Relaxed structures: Im-3m Li(100) on Fm-3m Yb(100)

5 cells of Li(100) on 4 of Yb(100), with [012] along [011]; the film is strained by −2.6% and −2.6% in the plane and +5.2% along its normal. The learned potential PET-MAD placed the film on the substrate, for up to three pairs of terminations. DFT then relaxed up to 6 Å on each side of the interface, with the rest of the substrate held and the rest of the film rigid, and the same atoms of each slab alone.

The interface (Li35Yb20), relaxed in r2SCAN+rVV10:
55
Lattice="7.5654 0 0 0 7.5654 0 0 0 38.4" pbc="T T F"
Yb 0 3.774 6.733
Yb 3.782 3.774 6.733
Yb 0 7.557 6.733
Yb 3.782 7.557 6.733
Yb 1.889 1.887 9.543
Yb 5.672 1.887 9.543
Yb 1.889 5.67 9.543
Yb 5.672 5.67 9.543
Yb 0 0 12.398
Yb 3.783 0 12.398
Yb 0 3.783 12.398
Yb 3.783 3.783 12.398
Yb 5.664 1.88 14.913
Yb 1.894 5.666 14.914
Yb 5.676 5.664 15.048
Yb 1.885 1.877 15.052
Yb 4.11 0.355 17.697
Yb 7.231 3.379 17.683
Yb 3.4 4.084 17.683
Yb 0.376 7.203 17.701
Li 1.859 1.819 20.138
Li 6.269 0.276 20.55
Li 5.028 3.197 20.493
Li 0.401 4.95 20.537
Li 3.315 6.202 20.507
Li 4.026 1.02 22.427
Li 7.25 2.518 22.425
Li 2.622 3.945 22.42
Li 1.119 7.17 22.431
Li 5.625 5.525 22.48
Li 6.377 0.259 24.333
Li 4.9 3.249 24.35
Li 0.364 4.808 24.334
Li 3.353 6.286 24.346
Li 1.855 1.767 24.44
Li 4.125 1.002 26.121
Li 7.152 2.515 26.121
Li 2.612 4.029 26.121
Li 5.638 5.542 26.121
Li 1.099 7.055 26.121
Li 6.393 0.25 27.895
Li 1.853 1.763 27.895
Li 4.88 3.276 27.895
Li 0.34 4.789 27.895
Li 3.366 6.302 27.895
Li 4.122 1.012 29.685
Li 7.148 2.525 29.685
Li 2.609 4.038 29.685
Li 5.635 5.551 29.685
Li 1.096 7.064 29.685
Li 6.388 0.257 31.614
Li 1.849 1.77 31.614
Li 4.875 3.283 31.614
Li 0.336 4.796 31.614
Li 3.362 6.31 31.614

The strained slab of Im-3m Li(100) alone (Li35), relaxed in r2SCAN+rVV10:
35
Lattice="7.5654 0 0 0 7.5654 0 0 0 24" pbc="T T F"
Li 6.389 0.209 6.275
Li 1.85 1.722 6.275
Li 4.876 3.235 6.275
Li 0.337 4.748 6.275
Li 3.363 6.261 6.275
Li 4.12 0.964 8.329
Li 7.146 2.477 8.329
Li 2.607 3.99 8.329
Li 5.633 5.503 8.329
Li 1.094 7.016 8.329
Li 6.391 0.205 10.249
Li 1.852 1.718 10.249
Li 4.878 3.231 10.249
Li 0.339 4.744 10.249
Li 3.365 6.257 10.249
Li 4.123 0.96 11.999
Li 7.149 2.473 11.999
Li 2.609 3.986 11.999
Li 5.636 5.499 11.999
Li 1.096 7.012 11.999
Li 6.39 0.207 13.772
Li 1.85 1.72 13.772
Li 4.877 3.233 13.772
Li 0.337 4.746 13.772
Li 3.364 6.259 13.772
Li 4.119 0.969 15.563
Li 7.146 2.482 15.563
Li 2.606 3.995 15.563
Li 5.632 5.508 15.563
Li 1.093 7.021 15.563
Li 6.385 0.214 17.492
Li 1.846 1.727 17.492
Li 4.872 3.241 17.492
Li 0.333 4.754 17.492
Li 3.359 6.267 17.492
